Relaxed surfaces of NiZr7Te14 (P3)

Miller indices refer to the conventional cell with roughly a = 10.7 Å, c = 7.0 Å. A slab's termination, or an adsorbate's site, needn't be the most stable one. Unless it was free, the lattice is the bulk crystal's, which may come from another functional.

A (0001) slab (2 Ni, 28 Te and 14 Zr atoms), relaxed in r2SCAN with the first 22 atoms held:
44
Lattice="10.736 0 0 -5.368 9.2977 0 0 0 25.5415" pbc="T T F"
Te -0.786 4.01 6.247
Te 2.289 6.612 6.247
Te -1.502 7.974 6.247
Te 0 0 6.306
Te 6.863 1.345 6.25
Te 3.102 2.682 6.25
Te 6.14 5.271 6.25
Zr 4.58 0.888 8.023
Zr 0.807 2.322 7.968
Zr 7.677 3.522 8.023
Zr 3.848 4.887 8.023
Zr 0 6.198 8.01
Zr -3.76 7.438 7.968
Zr 2.953 8.835 7.968
Ni 0 0 8.848
Te 2.324 0.449 9.801
Te 9.185 1.788 9.801
Te 5.368 3.099 9.76
Te 1.545 4.454 9.776
Te -2.283 5.733 9.776
Te 4.595 7.061 9.801
Te 0.738 8.409 9.776
Te 6.863 1.344 13.243
Te 3.101 2.682 13.243
Te -0.784 4.008 13.24
Te 6.14 5.271 13.243
Te 2.289 6.614 13.24
Te -1.504 7.973 13.24
Te 0 0 13.293
Zr 4.579 0.889 15.009
Zr 0.806 2.32 14.962
Zr 7.677 3.521 15.009
Zr 3.848 4.888 15.009
Zr 0 6.198 14.999
Zr -3.762 7.439 14.962
Zr 2.956 8.836 14.962
Ni 0 0 15.838
Te 2.325 0.449 16.794
Te 9.185 1.789 16.794
Te 5.368 3.099 16.751
Te 1.546 4.454 16.769
Te -2.284 5.732 16.769
Te 4.595 7.06 16.794
Te 0.738 8.41 16.769

A (0001) slab with F added as an adsorbate (1 F, 2 Ni, 28 Te and 14 Zr atoms), relaxed in r2SCAN with the first 22 atoms held:
45
Lattice="10.736 0 0 -5.368 9.2977 0 0 0 25.5415" pbc="T T F"
Te 2.325 0.449 6.248
Te 9.185 1.789 6.248
Te 4.595 7.06 6.248
Te 5.368 3.099 6.291
Te 1.546 4.454 6.273
Te -2.284 5.732 6.273
Te 0.738 8.41 6.273
Ni 0 0 7.203
Zr 4.579 0.889 8.033
Zr 7.677 3.521 8.033
Zr 3.848 4.888 8.033
Zr 0 6.198 8.043
Zr 0.806 2.32 8.08
Zr -3.762 7.439 8.08
Zr 2.956 8.836 8.08
Te 0 0 9.749
Te 6.863 1.344 9.799
Te 3.101 2.682 9.799
Te -0.784 4.008 9.801
Te 6.14 5.271 9.799
Te 2.289 6.614 9.801
Te -1.504 7.973 9.801
Te 2.295 0.446 13.081
Te 4.652 7.137 13.225
Te 9.204 1.825 13.261
Te 1.575 4.314 13.306
Te -2.341 5.796 13.332
Te 0.565 8.446 13.273
Te 5.343 3.022 13.354
Ni 0.029 0.055 14.211
Zr 2.856 8.855 14.935
Zr 7.66 3.541 15.031
Zr 3.898 4.968 14.953
Zr 0.038 6.12 14.968
Zr 4.389 0.858 15.243
Zr -3.653 7.651 15.243
Zr 0.989 2.194 15.267
F 2.387 0.474 15.997
Te 2.308 6.652 16.716
Te 6.823 1.34 16.773
Te -0.751 3.926 16.776
Te 6.198 5.366 16.771
Te 5.057 9.243 16.751
Te 3.256 3.028 16.937
Te -1.252 7.708 16.937

A (0001) slab with F added as an adsorbate (1 F, 2 Ni, 28 Te and 14 Zr atoms), relaxed in r2SCAN with the first 22 atoms held:
45
Lattice="10.736 0 0 -5.368 9.2977 0 0 0 25.5415" pbc="T T F"
Te -0.786 4.01 6.247
Te 2.289 6.612 6.247
Te -1.502 7.974 6.247
Te 0 0 6.306
Te 6.863 1.345 6.25
Te 3.102 2.682 6.25
Te 6.14 5.271 6.25
Zr 4.58 0.888 8.023
Zr 0.807 2.322 7.968
Zr 7.677 3.522 8.023
Zr 3.848 4.887 8.023
Zr 0 6.198 8.01
Zr -3.76 7.438 7.968
Zr 2.953 8.835 7.968
Ni 0 0 8.848
Te 2.324 0.449 9.801
Te 9.185 1.788 9.801
Te 5.368 3.099 9.76
Te 1.545 4.454 9.776
Te -2.283 5.733 9.776
Te 4.595 7.061 9.801
Te 0.738 8.409 9.776
Te 3.095 2.676 13.073
Te 6.79 1.331 13.303
Te -0.625 3.95 13.291
Te 6.036 5.204 13.28
Te 2.346 6.571 13.325
Te -1.532 8.105 13.299
Te 0.011 0.069 13.366
Zr 7.749 3.537 14.924
Zr -3.793 7.381 14.922
Zr -0.035 6.255 14.954
Zr 2.926 8.847 14.992
Zr 4.461 1.076 15.2
Zr 0.988 2.325 15.18
Zr 3.769 4.696 15.203
F 3.068 2.691 15.939
Ni 5.343 9.258 15.87
Te -2.282 5.723 16.73
Te 9.248 1.799 16.808
Te 4.541 7.015 16.799
Te 0.694 8.494 16.775
Te 2.272 0.071 16.944
Te 5.718 3.18 16.88
Te 1.305 4.71 16.922

A (0001) slab with F added as an adsorbate (1 F, 2 Ni, 28 Te and 14 Zr atoms), relaxed in r2SCAN with the first 22 atoms held:
45
Lattice="10.736 0 0 -5.368 9.2977 0 0 0 25.5415" pbc="T T F"
Te -0.786 4.01 6.247
Te 2.289 6.612 6.247
Te -1.502 7.974 6.247
Te 0 0 6.306
Te 6.863 1.345 6.25
Te 3.102 2.682 6.25
Te 6.14 5.271 6.25
Zr 4.58 0.888 8.023
Zr 0.807 2.322 7.968
Zr 7.677 3.522 8.023
Zr 3.848 4.887 8.023
Zr 0 6.198 8.01
Zr -3.76 7.438 7.968
Zr 2.953 8.835 7.968
Ni 0 0 8.848
Te 2.324 0.449 9.801
Te 9.185 1.788 9.801
Te 5.368 3.099 9.76
Te 1.545 4.454 9.776
Te -2.283 5.733 9.776
Te 4.595 7.061 9.801
Te 0.738 8.409 9.776
Te 6.847 1.374 13.165
Te 3.087 2.707 13.165
Te 6.121 5.297 13.164
Te 10.719 0.027 13.257
Te -0.727 4.22 13.434
Te 2.075 6.613 13.435
Te -1.399 7.844 13.434
Zr 4.578 0.915 14.934
Zr 0.798 2.347 14.924
Zr 7.653 3.562 14.933
Zr 3.824 4.901 14.933
Zr -3.783 7.458 14.923
Zr 2.934 8.87 14.924
Ni 10.719 0.026 15.806
Zr -0.015 6.226 15.772
Te 2.318 0.417 16.75
Te 9.213 1.854 16.75
Te 5.352 3.127 16.695
Te 1.821 4.167 16.848
Te -2.717 5.663 16.846
Te 4.522 7.107 16.75
Te 0.847 8.847 16.848
F -0.016 6.227 17.728

A (0001) slab (2 Ni, 28 Te and 14 Zr atoms), relaxed in r2SCAN with the first 22 atoms held:
44
Lattice="10.736 0 0 -5.368 9.2977 0 0 0 25.5415" pbc="T T F"
Te 2.325 0.449 6.248
Te 9.185 1.789 6.248
Te 4.595 7.06 6.248
Te 5.368 3.099 6.291
Te 1.546 4.454 6.273
Te -2.284 5.732 6.273
Te 0.738 8.41 6.273
Ni 0 0 7.203
Zr 4.579 0.889 8.033
Zr 7.677 3.521 8.033
Zr 3.848 4.888 8.033
Zr 0 6.198 8.043
Zr 0.806 2.32 8.08
Zr -3.762 7.439 8.08
Zr 2.956 8.836 8.08
Te 0 0 9.749
Te 6.863 1.344 9.799
Te 3.101 2.682 9.799
Te -0.784 4.008 9.801
Te 6.14 5.271 9.799
Te 2.289 6.614 9.801
Te -1.504 7.973 9.801
Te 2.33 0.443 13.272
Te 9.196 1.785 13.27
Te 5.377 3.092 13.315
Te 1.555 4.451 13.295
Te -2.272 5.728 13.297
Te 4.609 7.059 13.27
Te 0.74 8.407 13.297
Ni -5.364 9.294 14.217
Zr 7.685 3.523 15.05
Zr 3.862 4.892 15.048
Zr 4.59 0.887 15.059
Zr 0.816 2.319 15.1
Zr 0.015 6.192 15.067
Zr -3.744 7.442 15.102
Zr 2.96 8.831 15.101
Te 6.867 1.338 16.822
Te 3.112 2.689 16.823
Te -0.777 4.002 16.825
Te 6.155 5.267 16.82
Te 2.302 6.612 16.827
Te -1.49 7.964 16.832
Te -5.364 9.294 16.763
